Relaxed point defects in WP8O12 (R-3m)

Each is one defect in a periodic cell, named by the atoms that it adds and removes. Nearby atoms may have rearranged, and its site needn't be the most stable one. Unless it was free, the lattice is the bulk crystal's, which may come from another functional.

W in place of one O atom (O47P32W5, charge +6, atomic moments summing to 1.7 μB), loosely relaxed in r2SCAN+rVV10:
84
Lattice="-6.2001 -3.5796 8.4919 0 7.1593 8.4919 -6.2001 3.5796 -8.4919" pbc="T T T"
O -7.493 2.617 -5.506
O -4.91 2.614 -5.507
O -6.199 4.827 -5.384
P -6.201 3.311 -4.73
P -9.373 3.49 -1.559
P -3.033 3.49 -1.56
P -10.821 0.85 -1.507
P -7.834 0.941 -1.544
P -4.568 0.937 -1.545
P -1.582 0.851 -1.505
O -8.093 2.501 -1.459
O -4.313 2.499 -1.467
P -7.676 6.209 -1.469
P -4.729 6.209 -1.469
O -6.203 5.583 -1.339
P -6.204 8.795 -1.344
W -6.205 -0.001 0.015
W -6.203 10.712 -0.019
O -7.455 2.879 1.286
O -4.946 2.876 1.29
P -6.202 1.897 1.403
P -7.713 4.443 1.434
P -4.689 4.442 1.436
P -7.792 -0.418 1.539
P -4.612 -0.418 1.542
O -9.318 0.016 1.539
O -3.085 0.016 1.544
O -6.201 5.027 1.531
O -11.164 2.814 1.679
O -1.228 2.816 1.681
O -6.207 1.65 3.005
O -8.163 4.478 3.011
O -4.238 4.478 3.013
O -7.5 -0.498 3.105
O -4.906 -0.494 3.108
O -10.795 4.911 3.056
O -1.609 4.914 3.057
O -9.008 6.822 3.051
O -3.394 6.822 3.052
P -9.156 5.436 3.839
P -3.245 5.436 3.842
P -6.205 0.251 3.856
P -9.414 1.773 4.629
P -2.989 1.771 4.629
P -6.202 7.226 4.609
O -8.112 2.572 5.309
O -4.291 2.568 5.309
O -6.21 5.701 5.293
O -9.328 0.318 5.372
O -3.069 0.317 5.373
O -7.473 7.896 5.4
O -4.924 7.883 5.399
O -10.646 2.509 5.454
O -1.757 2.511 5.454
P -7.705 2.721 6.839
P -4.7 2.721 6.839
P -6.204 5.291 6.835
O -8.013 -1.141 6.876
O -4.392 -1.142 6.869
O -6.202 2.151 6.872
O -7.461 4.318 6.944
O -4.947 4.318 6.936
O -9.298 7.461 7
O -3.104 7.46 7.003
O -11.161 4.195 7.196
O -1.246 4.195 7.195
W -9.203 1.735 8.459
W -3.202 1.732 8.456
O -9.906 4.869 9.732
O -2.493 4.868 9.732
P -10.696 6.279 9.928
P -1.706 6.281 9.929
P -4.583 0.748 9.986
P -7.814 0.75 9.987
P -9.137 3.523 9.983
P -3.265 3.523 9.981
P -6.197 -1.843 10.066
O -7.586 3.912 10.376
O -4.816 3.912 10.368
W -6.199 2.703 10.908
P -6.203 3.321 13.313
O -7.466 4.112 13.838
O -4.936 4.107 13.837
O -6.205 1.896 13.997

W in place of one O atom (O47P32W5, charge -2, atomic moments summing to 1.6 μB), loosely relaxed in r2SCAN+rVV10:
84
Lattice="-6.2001 -3.5796 8.4919 0 7.1593 8.4919 -6.2001 3.5796 -8.4919" pbc="T T T"
O -7.474 2.525 -5.437
O -4.932 2.521 -5.438
P -6.202 3.196 -4.575
W -6.2 5.436 -4.395
P -9.206 3.556 -1.553
P -3.198 3.556 -1.552
P -7.784 0.888 -1.405
P -4.619 0.888 -1.404
P -10.812 0.97 -1.442
P -1.591 0.971 -1.443
O -8.009 2.481 -1.356
O -4.396 2.481 -1.353
P -7.719 6.368 -1.429
P -4.685 6.367 -1.428
P -6.201 8.995 -1.417
O -6.202 5.798 -1.325
W -6.202 -0.001 0.057
O -11.125 2.902 1.259
O -1.274 2.903 1.259
O -8.098 8.199 1.272
O -4.301 8.201 1.269
O -7.445 2.877 1.411
O -4.954 2.877 1.413
P -7.72 4.477 1.393
P -4.681 4.478 1.391
O -6.201 5.037 1.383
O -9.311 -0.36 1.51
O -3.092 -0.36 1.509
P -6.2 1.853 1.468
O -10.551 4.613 2.993
O -1.854 4.612 2.993
O -8.002 4.651 2.999
O -4.403 4.652 2.998
O -9.284 6.829 3.003
O -3.12 6.829 3.003
O -7.474 -0.693 3.114
O -4.93 -0.693 3.113
O -6.201 1.525 3.061
P -9.271 5.347 3.734
P -3.134 5.347 3.733
P -6.201 0.095 3.836
P -9.965 1.509 4.355
P -2.436 1.51 4.355
P -6.2 7.13 4.763
O -9.629 0.247 5.356
O -2.774 0.248 5.355
O -10.79 2.634 5.376
O -7.958 2.589 5.369
O -4.44 2.588 5.372
O -1.611 2.636 5.376
O -6.2 5.677 5.475
O -7.491 7.848 5.499
O -4.909 7.849 5.5
P -7.7 2.701 6.841
P -4.699 2.701 6.844
O -8.125 -1.026 6.884
O -4.28 -1.025 6.885
O -6.201 2.155 7.147
O -7.456 4.332 7.129
O -4.949 4.33 7.129
O -11.153 4.37 7.074
O -1.252 4.372 7.076
P -6.201 5.296 7.087
O -9.314 7.517 7.109
O -3.088 7.516 7.11
W -9.309 1.803 8.421
W -3.083 1.801 8.427
W -6.201 -3.539 8.533
P -7.716 0.885 9.875
P -4.688 0.886 9.875
P -9.262 3.605 9.9
P -3.141 3.605 9.9
O -6.202 1.467 9.953
O -8.027 4.656 10.002
O -4.373 4.657 10.002
P -10.817 6.19 9.971
P -1.586 6.19 9.971
P -7.783 6.252 10.019
P -4.62 6.253 10.018
P -6.201 -1.697 10.191
P -6.201 3.577 13.218
O -6.201 2.11 13.945
O -7.476 4.294 13.952
O -4.925 4.295 13.952

W in place of one O atom (O47P32W5, charge -4), loosely relaxed in r2SCAN+rVV10:
84
Lattice="-6.2001 -3.5796 8.4919 0 7.1593 8.4919 -6.2001 3.5796 -8.4919" pbc="T T T"
W -6.203 3.592 -8.425
O -7.531 2.425 -5.454
O -4.875 2.42 -5.456
P -6.202 2.928 -4.461
W -6.202 5.192 -4.217
P -9.257 3.557 -1.549
P -3.145 3.557 -1.549
O -6.202 5.731 -1.534
P -7.744 6.337 -1.535
P -4.661 6.336 -1.537
P -7.813 0.912 -1.359
P -4.59 0.912 -1.357
P -10.84 0.959 -1.383
P -1.561 0.958 -1.384
P -6.201 8.991 -1.415
O -8.05 2.497 -1.286
O -4.354 2.498 -1.28
W -6.202 0.023 0.061
O -8.133 8.207 1.161
O -4.265 8.212 1.157
O -6.201 5.049 1.287
O -11.115 2.895 1.364
O -7.441 2.892 1.432
O -4.957 2.892 1.436
O -1.288 2.897 1.372
P -7.727 4.494 1.356
P -4.675 4.494 1.358
O -9.296 -0.361 1.499
O -3.106 -0.363 1.498
P -6.199 1.861 1.475
O -10.508 4.682 3.007
O -7.96 4.707 2.967
O -4.442 4.709 2.968
O -1.894 4.688 3.01
O -9.241 6.881 2.973
O -3.164 6.883 2.972
O -7.466 -0.708 3.107
O -4.938 -0.709 3.106
O -6.201 1.521 3.069
P -9.228 5.398 3.716
P -3.175 5.403 3.718
P -6.201 0.09 3.833
P -10.009 1.353 4.253
P -2.396 1.353 4.257
P -6.2 7.417 4.745
O -10.69 2.617 5.296
O -1.713 2.62 5.298
O -9.51 0.171 5.369
O -2.894 0.17 5.367
O -7.842 2.581 5.358
O -4.556 2.581 5.361
O -6.198 5.826 5.438
O -7.561 7.889 5.556
O -4.841 7.894 5.557
P -7.681 2.744 6.827
P -4.72 2.743 6.83
O -8.078 -1.034 6.982
O -4.326 -1.032 6.984
O -11.162 4.336 7.004
O -1.241 4.337 7.002
P -6.201 5.369 6.989
O -7.46 4.396 7.064
O -4.946 4.394 7.065
O -9.333 7.52 7.167
O -3.069 7.52 7.165
O -6.201 2.239 7.269
W -9.307 1.814 8.398
W -3.095 1.813 8.397
P -7.71 0.858 9.898
P -4.692 0.857 9.895
P -9.251 3.609 9.86
P -3.15 3.605 9.861
O -6.2 1.464 10.002
O -8.005 4.656 9.98
O -4.392 4.655 9.979
P -10.804 6.175 9.983
P -1.598 6.174 9.983
P -7.772 6.256 10.007
P -4.631 6.254 10.006
P -6.198 -1.788 10.5
P -6.2 3.614 13.246
O -6.2 2.142 13.938
O -7.475 4.324 13.988
O -4.925 4.324 13.989

W in place of one O atom (O47P32W5, charge +3, atomic moments summing to 0.9 μB), relaxed in r2SCAN+rVV10:
84
Lattice="-6.2001 -3.5796 8.4919 0 7.1593 8.4919 -6.2001 3.5796 -8.4919" pbc="T T T"
O -7.486 2.752 -5.428
O -4.917 2.754 -5.429
O -6.201 4.936 -5.353
P -6.202 3.444 -4.667
P -10.827 0.889 -1.462
P -1.573 0.888 -1.464
P -7.799 0.966 -1.472
P -4.601 0.967 -1.472
P -9.379 3.511 -1.498
P -3.02 3.51 -1.499
P -7.693 6.285 -1.464
P -4.706 6.284 -1.462
P -6.2 8.908 -1.451
O -8.099 2.568 -1.415
O -4.302 2.569 -1.413
O -6.2 5.679 -1.329
W -6.201 0.054 -0.013
W -6.201 10.707 0.015
O -6.198 5.074 1.331
O -9.302 -0.352 1.449
O -3.097 -0.353 1.449
O -7.454 2.917 1.423
O -4.943 2.915 1.424
O -8.105 8.197 1.405
O -4.292 8.199 1.406
P -6.2 1.874 1.462
P -7.701 4.485 1.467
P -4.696 4.484 1.469
O -11.123 2.747 1.604
O -1.274 2.748 1.606
O -6.201 1.546 3.045
O -7.975 4.732 3.026
O -4.422 4.728 3.028
O -7.474 -0.665 3.06
O -4.925 -0.665 3.059
O -9.357 6.861 3.075
O -3.043 6.86 3.076
O -10.508 4.565 3.183
O -1.89 4.565 3.183
P -6.2 0.065 3.792
P -9.245 5.417 3.841
P -3.153 5.416 3.842
P -9.353 1.757 4.659
P -3.046 1.757 4.659
P -6.198 7.301 4.676
O -8.086 2.613 5.345
O -4.313 2.613 5.345
O -9.235 0.319 5.417
O -3.165 0.319 5.418
O -6.198 5.802 5.375
O -7.481 7.993 5.433
O -4.915 7.995 5.433
O -10.619 2.442 5.477
O -1.781 2.443 5.475
P -7.785 2.845 6.895
P -4.614 2.845 6.895
O -7.453 4.392 6.941
O -4.948 4.391 6.942
P -6.199 5.453 6.948
O -7.989 -1.069 7.045
O -4.413 -1.068 7.05
O -6.199 2.215 7
O -9.299 7.539 7.046
O -3.101 7.539 7.045
O -11.151 4.265 7.071
O -1.25 4.267 7.064
W -9.122 1.81 8.508
W -3.276 1.811 8.507
W -6.198 2.154 9.132
P -9.225 3.658 9.992
P -3.175 3.658 9.991
O -7.98 4.676 9.954
O -4.418 4.677 9.952
P -10.802 6.214 9.968
P -1.598 6.213 9.969
P -7.776 6.306 9.966
P -4.624 6.306 9.965
P -6.199 -1.836 10.057
P -7.787 0.733 10.097
P -4.611 0.734 10.097
P -6.199 3.546 13.207
O -6.196 2.069 13.944
O -7.47 4.282 13.925
O -4.93 4.283 13.927

W in place of one O atom (O47P32W5, charge +1, atomic moments summing to 2.5 μB), loosely relaxed in r2SCAN+rVV10:
84
Lattice="-6.2001 -3.5796 8.4919 0 7.1593 8.4919 -6.2001 3.5796 -8.4919" pbc="T T T"
O -7.484 2.727 -5.425
O -4.916 2.728 -5.426
O -6.201 4.902 -5.32
P -6.2 3.414 -4.659
P -7.799 0.975 -1.461
P -4.6 0.975 -1.46
P -9.374 3.546 -1.479
P -3.024 3.546 -1.479
P -6.199 8.904 -1.452
P -10.825 0.902 -1.447
P -1.574 0.901 -1.448
O -8.101 2.565 -1.43
O -4.3 2.566 -1.43
P -7.701 6.276 -1.442
P -4.699 6.275 -1.44
O -6.2 5.699 -1.276
W -6.206 0.063 0.002
W -6.202 10.714 0.025
O -6.198 5.073 1.34
O -4.946 2.92 1.45
O -8.104 8.201 1.393
O -4.293 8.202 1.396
O -9.305 -0.344 1.46
O -3.093 -0.343 1.46
P -6.199 1.886 1.476
O -7.451 2.922 1.451
P -7.708 4.504 1.455
P -4.688 4.503 1.455
O -11.092 2.705 1.674
O -1.306 2.705 1.676
O -7.966 4.756 3.024
O -4.431 4.752 3.025
O -7.473 -0.68 3.063
O -4.927 -0.678 3.06
O -6.201 1.536 3.063
O -9.366 6.872 3.06
O -3.033 6.871 3.062
O -10.485 4.576 3.207
O -1.912 4.575 3.207
P -6.2 0.053 3.793
P -9.237 5.432 3.838
P -3.161 5.429 3.838
P -9.403 1.782 4.667
P -2.997 1.78 4.667
P -6.198 7.273 4.696
O -8.181 2.683 5.337
O -4.22 2.68 5.338
O -9.222 0.34 5.425
O -3.177 0.338 5.425
O -6.199 5.788 5.399
O -7.481 7.976 5.442
O -4.915 7.976 5.442
O -10.689 2.422 5.473
O -1.711 2.422 5.472
O -6.2 2.303 6.712
P -7.797 2.858 6.894
P -4.601 2.857 6.895
O -1.247 4.276 7.045
O -7.474 4.422 6.975
O -4.926 4.419 6.976
P -6.199 5.437 6.983
O -8 -1.07 7.053
O -4.4 -1.069 7.056
O -11.151 4.275 7.053
O -9.297 7.535 7.06
O -3.102 7.535 7.062
W -9.19 1.809 8.48
W -3.208 1.806 8.483
W -6.205 1.78 8.813
O -7.994 4.686 9.94
O -4.403 4.689 9.938
P -9.22 3.647 9.968
P -3.179 3.648 9.966
P -10.803 6.208 9.965
P -1.596 6.208 9.965
P -7.78 6.294 9.965
P -4.619 6.296 9.963
P -6.2 -1.831 10.089
P -7.781 0.73 10.116
P -4.619 0.731 10.117
P -6.198 3.564 13.211
O -6.196 2.087 13.944
O -7.472 4.294 13.944
O -4.926 4.297 13.945

W in place of one O atom (O47P32W5, charge +7, atomic moments summing to 0.9 μB), loosely relaxed in r2SCAN+rVV10:
84
Lattice="-6.2001 -3.5796 8.4919 0 7.1593 8.4919 -6.2001 3.5796 -8.4919" pbc="T T T"
O -7.491 2.622 -5.492
O -4.901 2.616 -5.507
O -6.199 4.825 -5.383
P -6.195 3.311 -4.723
P -4.566 0.936 -1.552
P -9.423 3.496 -1.556
P -3.016 3.465 -1.588
P -10.826 0.836 -1.505
P -1.576 0.831 -1.515
P -7.841 0.975 -1.542
O -4.302 2.502 -1.468
P -7.662 6.174 -1.473
P -4.727 6.197 -1.48
O -8.13 2.53 -1.435
O -6.195 5.553 -1.332
P -6.213 8.778 -1.344
W -6.205 0.007 0.01
W -6.212 10.685 -0.014
O -7.455 2.908 1.255
O -4.949 2.888 1.308
P -6.213 1.907 1.4
P -7.707 4.463 1.433
P -7.813 -0.39 1.532
O -3.091 -0.012 1.548
O -9.338 0.053 1.528
P -4.69 4.445 1.458
O -6.2 5.048 1.533
P -4.625 -0.413 1.55
O -11.14 2.777 1.686
O -1.208 2.813 1.669
O -6.247 1.664 2.998
O -8.158 4.467 3.013
O -4.238 4.504 3.027
O -7.52 -0.501 3.095
O -4.924 -0.463 3.116
O -10.845 4.89 3.083
O -1.604 4.913 3.055
O -8.984 6.804 3.09
O -3.365 6.84 3.056
P -6.233 0.262 3.854
P -9.097 5.43 3.88
P -3.226 5.444 3.855
P -9.414 1.77 4.61
P -2.988 1.753 4.615
P -6.219 7.269 4.602
O -8.113 2.574 5.299
O -4.275 2.594 5.285
O -6.266 5.735 5.276
O -9.311 0.317 5.359
O -3.115 0.317 5.378
O -10.649 2.495 5.447
O -4.922 7.884 5.394
O -7.474 7.957 5.401
O -1.752 2.467 5.46
P -7.694 2.731 6.82
P -4.696 2.77 6.801
P -6.224 5.321 6.815
O -7.997 -1.155 6.856
O -4.426 -1.149 6.879
O -6.186 2.168 6.868
O -7.465 4.322 6.943
O -4.954 4.356 6.881
O -9.297 7.474 6.997
O -3.102 7.458 6.993
O -11.17 4.175 7.204
O -1.252 4.161 7.198
W -9.202 1.732 8.458
W -3.253 1.76 8.487
O -9.853 4.897 9.741
O -2.448 4.843 9.75
P -10.7 6.299 9.931
P -1.702 6.276 9.944
P -7.791 0.741 9.999
P -4.569 0.708 10.034
P -9.19 3.513 9.982
P -3.263 3.538 10.024
P -6.191 -1.869 10.063
O -7.534 3.8 10.314
O -4.782 3.959 10.462
W -6.163 2.674 10.848
P -6.19 3.298 13.322
O -7.461 4.086 13.819
O -4.923 4.082 13.833
O -6.207 1.869 13.993

W in place of one O atom (O47P32W5, charge -1, atomic moments summing to 0.8 μB), loosely relaxed in r2SCAN+rVV10:
84
Lattice="-6.2001 -3.5796 8.4919 0 7.1593 8.4919 -6.2001 3.5796 -8.4919" pbc="T T T"
O -4.976 2.546 -5.436
O -7.523 2.587 -5.428
P -6.252 3.254 -4.564
W -6.237 5.465 -4.44
P -3.203 3.56 -1.612
P -1.592 0.974 -1.478
P -9.254 3.536 -1.461
P -10.818 0.941 -1.433
P -7.784 0.889 -1.43
P -4.615 0.895 -1.429
O -8.029 2.492 -1.404
O -4.395 2.484 -1.371
P -4.678 6.368 -1.411
P -6.194 8.982 -1.416
P -7.678 6.354 -1.333
O -6.182 5.801 -1.206
W -0.008 0.039 0.038
O -1.258 2.892 1.241
O -11.093 2.895 1.271
O -8.091 8.209 1.31
O -4.311 8.184 1.299
O -7.43 2.871 1.431
O -4.936 2.865 1.386
P -4.646 4.466 1.381
O -6.175 5.024 1.433
O -9.329 -0.369 1.503
O -3.113 -0.36 1.478
P -6.181 1.841 1.454
P -7.683 4.463 1.451
O -6.151 1.508 3.049
O -10.56 4.617 3.023
O -4.339 4.608 2.988
O -1.802 4.602 2.979
O -7.999 4.651 3.036
O -9.284 6.835 3.042
O -3.091 6.814 2.99
O -7.485 -0.686 3.089
O -4.938 -0.726 3.096
P -3.083 5.348 3.715
P -6.212 0.061 3.812
P -9.276 5.349 3.772
P -10.091 1.551 4.304
P -2.897 1.749 4.681
P -6.201 7.145 4.733
O -9.682 0.28 5.321
O -7.961 2.651 5.323
O -2.968 0.316 5.426
O -4.164 2.546 5.371
O -10.899 2.613 5.407
O -6.202 5.677 5.445
O -1.607 2.539 5.481
O -7.496 7.85 5.477
O -4.916 7.857 5.472
O -8.129 -1.027 6.815
P -7.677 2.7 6.783
O -6.102 2.127 6.94
O -4.315 -1.045 6.974
P -4.634 2.709 6.955
O -4.877 4.31 6.974
P -6.166 5.301 7.042
O -11.137 4.371 7.094
O -1.243 4.358 7.096
O -9.31 7.513 7.107
O -3.088 7.517 7.074
O -7.37 4.292 7.156
W -9.276 1.798 8.402
W -3.085 1.812 8.471
W -6.193 7.141 8.518
P -7.698 0.88 9.855
P -4.673 0.882 9.911
O -6.178 1.46 9.908
P -9.254 3.602 9.881
P -3.125 3.619 9.946
O -4.375 4.64 9.981
O -8.028 4.659 9.981
P -10.84 6.177 9.982
P -4.628 6.24 10.001
P -1.601 6.215 9.978
P -7.801 6.254 9.991
P -6.171 -1.705 10.093
P -6.18 3.562 13.213
O -7.465 4.275 13.925
O -6.187 2.092 13.951
O -4.914 4.294 13.957

W in place of one O atom (O47P32W5, charge -3, atomic moments summing to 0.8 μB), loosely relaxed in r2SCAN+rVV10:
84
Lattice="-6.2001 -3.5796 8.4919 0 7.1593 8.4919 -6.2001 3.5796 -8.4919" pbc="T T T"
W -6.202 3.622 -8.428
O -7.477 2.459 -5.434
O -4.928 2.455 -5.435
P -6.201 3.113 -4.551
W -6.2 5.336 -4.276
P -9.213 3.561 -1.577
P -3.19 3.561 -1.576
O -6.201 5.764 -1.503
P -7.734 6.365 -1.506
P -4.667 6.364 -1.506
P -7.789 0.892 -1.39
P -4.614 0.892 -1.388
P -10.821 0.969 -1.41
P -1.582 0.969 -1.41
O -8.01 2.48 -1.364
O -4.394 2.481 -1.36
P -6.2 9.008 -1.403
W -6.203 0.005 0.068
O -8.108 8.205 1.228
O -4.29 8.207 1.225
O -11.144 2.911 1.294
O -1.258 2.914 1.299
O -6.201 5.044 1.329
O -7.442 2.886 1.41
O -4.956 2.886 1.413
P -7.724 4.488 1.369
P -4.677 4.489 1.369
O -9.312 -0.361 1.532
O -3.09 -0.362 1.53
P -6.199 1.861 1.474
O -10.532 4.646 2.993
O -1.872 4.647 2.993
O -7.981 4.672 2.979
O -4.424 4.674 2.98
O -9.259 6.847 2.987
O -3.145 6.849 2.986
O -7.469 -0.696 3.124
O -4.934 -0.697 3.122
O -6.201 1.53 3.066
P -9.253 5.363 3.719
P -3.151 5.365 3.719
P -6.201 0.104 3.844
P -9.99 1.467 4.262
P -2.413 1.468 4.265
P -6.199 7.123 4.781
O -9.579 0.236 5.348
O -2.823 0.236 5.346
O -10.702 2.68 5.311
O -1.699 2.682 5.313
O -7.858 2.609 5.367
O -4.54 2.608 5.369
O -6.199 5.67 5.491
O -7.498 7.827 5.517
O -4.901 7.829 5.517
P -7.684 2.706 6.842
P -4.718 2.706 6.843
O -8.119 -1.029 6.92
O -4.286 -1.028 6.921
O -11.159 4.362 7.055
O -1.242 4.364 7.056
P -6.202 5.3 7.107
O -9.317 7.517 7.133
O -3.086 7.516 7.134
O -6.201 2.173 7.241
O -7.459 4.345 7.16
O -4.947 4.344 7.161
W -9.318 1.809 8.398
W -3.088 1.807 8.4
P -7.712 0.88 9.875
P -4.693 0.879 9.875
P -9.262 3.603 9.879
P -3.138 3.603 9.88
O -6.202 1.481 9.977
O -8.024 4.659 10.005
O -4.374 4.66 10.004
P -10.819 6.183 9.98
P -1.583 6.183 9.981
P -7.782 6.255 10.03
P -4.62 6.255 10.028
P -6.2 -1.72 10.381
P -6.201 3.592 13.239
O -6.201 2.126 13.95
O -7.475 4.307 13.976
O -4.926 4.308 13.976

W in place of one O atom (O47P32W5, charge -5, atomic moments summing to 0.4 μB), loosely relaxed in r2SCAN+rVV10:
84
Lattice="-6.2001 -3.5796 8.4919 0 7.1593 8.4919 -6.2001 3.5796 -8.4919" pbc="T T T"
W -6.195 3.587 -8.412
O -7.53 2.379 -5.463
O -4.874 2.37 -5.446
P -6.191 2.876 -4.481
W -6.208 5.13 -4.193
P -9.267 3.555 -1.561
P -3.144 3.586 -1.558
O -6.215 5.709 -1.537
P -7.751 6.329 -1.535
P -4.665 6.312 -1.538
P -10.838 0.943 -1.385
P -7.805 0.918 -1.354
P -4.58 0.933 -1.361
P -1.545 0.953 -1.382
P -6.224 8.998 -1.43
O -8.052 2.502 -1.282
O -4.365 2.522 -1.302
W -6.188 0.024 0.065
O -8.135 8.188 1.148
O -4.228 8.234 1.144
O -6.209 5.054 1.283
O -11.118 2.873 1.387
O -7.438 2.893 1.439
O -4.957 2.906 1.441
O -1.307 2.901 1.396
P -7.732 4.494 1.355
P -4.674 4.512 1.362
O -3.092 -0.377 1.492
O -9.28 -0.346 1.525
P -6.19 1.866 1.475
P -12.382 1.717 2.009
O -10.511 4.673 3.018
O -7.964 4.709 2.967
O -4.452 4.732 2.971
O -1.908 4.692 3.031
O -9.25 6.876 2.971
O -3.16 6.896 2.989
O -7.444 -0.703 3.114
O -4.921 -0.707 3.103
O -6.187 1.525 3.072
P -9.234 5.394 3.718
P -3.179 5.42 3.73
P -6.184 0.092 3.834
P -10.016 1.345 4.235
P -2.386 1.35 4.229
P -6.198 7.505 4.722
O -10.707 2.588 5.285
O -1.714 2.604 5.299
O -9.473 0.187 5.35
O -2.914 0.169 5.362
O -7.843 2.615 5.358
O -4.568 2.585 5.364
O -6.198 5.845 5.436
O -7.57 7.903 5.561
O -4.829 7.906 5.553
P -7.691 2.767 6.83
P -4.73 2.752 6.833
O -8.082 -1.025 7.001
O -4.33 -1.044 6.98
O -11.188 4.32 6.982
O -1.263 4.334 6.996
P -6.198 5.389 6.967
O -7.459 4.416 7.073
O -4.946 4.402 7.066
O -9.323 7.52 7.181
O -3.067 7.531 7.163
O -6.211 2.252 7.273
W -9.306 1.827 8.4
W -3.116 1.796 8.399
P -4.708 0.837 9.904
P -7.73 0.861 9.912
P -9.229 3.606 9.868
P -3.157 3.594 9.856
O -6.205 1.457 10.016
O -7.977 4.656 9.995
O -4.393 4.653 9.974
P -10.806 6.207 9.986
P -1.584 6.152 9.973
P -7.764 6.258 10.01
P -4.62 6.256 10.001
P -6.211 3.616 13.233
O -6.232 2.147 13.92
O -4.915 4.299 13.991
O -7.461 4.351 13.98

P in place of one W atom (O48P33W3, charge +1), loosely relaxed in r2SCAN+rVV10:
84
Lattice="-6.2001 -3.5796 8.4919 0 7.1593 8.4919 -6.2001 3.5796 -8.4919" pbc="T T T"
O -6.187 5.084 -5.559
O -7.484 2.936 -5.105
O -4.923 2.921 -5.104
P -6.197 3.871 -4.533
P -6.178 8.952 -1.967
P -10.864 0.932 -1.55
P -1.557 0.902 -1.544
P -7.833 0.951 -1.486
P -4.588 0.953 -1.493
O -8.095 2.544 -1.469
O -4.311 2.544 -1.472
P -9.346 3.57 -1.487
P -3.046 3.556 -1.478
O -6.197 5.798 -1.467
P -4.677 6.339 -1.549
P -7.711 6.356 -1.549
W -6.207 0.061 -0.008
P -6.204 9.714 0.604
O -11.129 2.835 1.243
O -1.269 2.835 1.263
O -2.916 -0.462 1.448
O -7.448 2.941 1.432
O -4.952 2.933 1.431
O -9.488 -0.468 1.458
P -6.204 1.917 1.451
P -7.707 4.539 1.464
P -4.687 4.531 1.465
O -6.195 5.103 1.462
P -7.792 9.561 1.941
P -4.617 9.554 1.939
O -4.228 8.055 2.044
O -8.185 8.066 2.068
O -7.506 -0.637 3.027
O -4.893 -0.629 3.024
O -6.204 1.551 3.044
O -10.55 4.346 3.002
O -1.838 4.362 3.011
O -8.033 4.728 3.053
O -4.361 4.717 3.054
O -9.726 6.664 3.137
O -2.686 6.668 3.139
P -6.2 0.086 3.758
P -9.416 5.196 3.812
P -2.984 5.199 3.817
P -9.226 1.778 4.678
P -3.16 1.798 4.674
P -6.214 7.177 4.699
O -9.183 0.32 5.426
O -3.186 0.338 5.419
O -10.561 2.425 5.377
O -1.829 2.451 5.377
O -8.01 2.584 5.428
O -4.383 2.589 5.428
O -6.205 5.721 5.438
O -7.491 7.92 5.429
O -4.944 7.934 5.425
O -11.126 4.355 6.733
O -1.246 4.371 6.743
O -8.018 -1.069 7.047
O -4.389 -1.039 7.022
P -7.706 2.764 7.02
P -4.689 2.771 7.02
P -6.204 5.374 7.03
O -9.333 7.519 7.027
O -3.095 7.507 7.004
O -6.196 2.196 7.053
O -7.453 4.356 7.057
O -4.952 4.361 7.055
W -9.288 1.857 8.483
W -3.104 1.863 8.483
P -6.2 -1.728 9.751
P -7.716 0.832 9.912
P -4.674 0.831 9.904
O -6.196 1.399 9.948
P -7.808 6.275 9.946
P -4.599 6.278 9.942
O -7.998 4.676 9.965
O -4.406 4.68 9.962
P -9.136 3.541 10.096
P -3.268 3.546 10.097
P -6.2 3.742 12.961
O -6.189 2.122 13.396
O -7.472 4.333 13.833
O -4.932 4.349 13.826

P in place of one W atom (O48P33W3, charge +3), loosely relaxed in r2SCAN+rVV10:
84
Lattice="-6.2001 -3.5796 8.4919 0 7.1593 8.4919 -6.2001 3.5796 -8.4919" pbc="T T T"
P -6.199 3.568 -7.988
O -7.477 2.837 -5.125
O -4.927 2.837 -5.127
O -6.202 5.046 -5.125
P -6.201 3.573 -4.348
P -10.831 0.9 -1.677
P -1.572 0.899 -1.675
P -6.201 8.917 -1.676
P -7.815 0.889 -1.516
P -4.59 0.891 -1.52
O -8.1 2.476 -1.496
O -4.304 2.478 -1.499
P -9.331 3.516 -1.518
P -3.069 3.513 -1.521
O -6.199 5.763 -1.498
P -7.717 6.309 -1.521
P -4.685 6.314 -1.52
W -9.292 5.358 -0.012
W -3.102 5.361 -0.014
P -6.201 1.836 1.442
O -7.45 2.85 1.413
O -4.95 2.849 1.408
P -7.702 4.439 1.445
P -4.698 4.439 1.443
O -6.2 5.017 1.409
O -9.412 -0.271 1.535
O -2.983 -0.268 1.529
O -11.135 2.711 1.534
O -1.26 2.709 1.521
O -7.917 8.281 1.531
O -4.478 8.283 1.522
O -7.479 -0.728 3.032
O -4.914 -0.726 3.031
O -6.199 1.479 3.037
O -10.563 4.616 3.032
O -8.014 4.621 3.038
O -4.389 4.618 3.037
O -1.842 4.606 3.032
O -9.28 6.834 3.031
O -3.127 6.832 3.033
P -6.197 0.028 3.773
P -9.268 5.348 3.777
P -3.133 5.344 3.777
P -9.247 1.813 4.676
P -3.152 1.81 4.679
P -6.203 7.093 4.68
O -9.278 0.327 5.402
O -3.121 0.324 5.404
O -10.549 2.529 5.403
O -7.996 2.535 5.427
O -4.403 2.534 5.428
O -1.848 2.525 5.402
O -6.2 5.647 5.428
O -7.474 7.863 5.405
O -4.932 7.866 5.402
O -8.003 -1.093 6.978
O -4.401 -1.093 6.982
P -7.701 2.707 7.022
P -4.698 2.707 7.023
O -11.142 4.345 6.978
O -1.258 4.343 6.977
P -6.2 5.309 7.024
O -9.342 7.465 6.982
O -3.063 7.468 6.978
O -6.2 2.131 7.072
O -7.449 4.295 7.07
O -4.953 4.294 7.068
W -6.194 7.162 8.477
O -6.201 1.305 9.91
P -3.076 3.596 9.95
O -8.164 4.708 9.91
O -4.231 4.709 9.905
P -7.775 6.266 9.95
P -4.62 6.267 9.949
P -7.743 0.856 9.95
P -4.658 0.86 9.951
P -9.324 3.596 9.951
P -6.198 -1.708 10.328
P -10.771 6.216 10.327
P -1.627 6.214 10.329
P -6.201 3.573 12.966
O -6.2 2.092 13.719
O -7.482 4.313 13.721
O -4.917 4.314 13.718
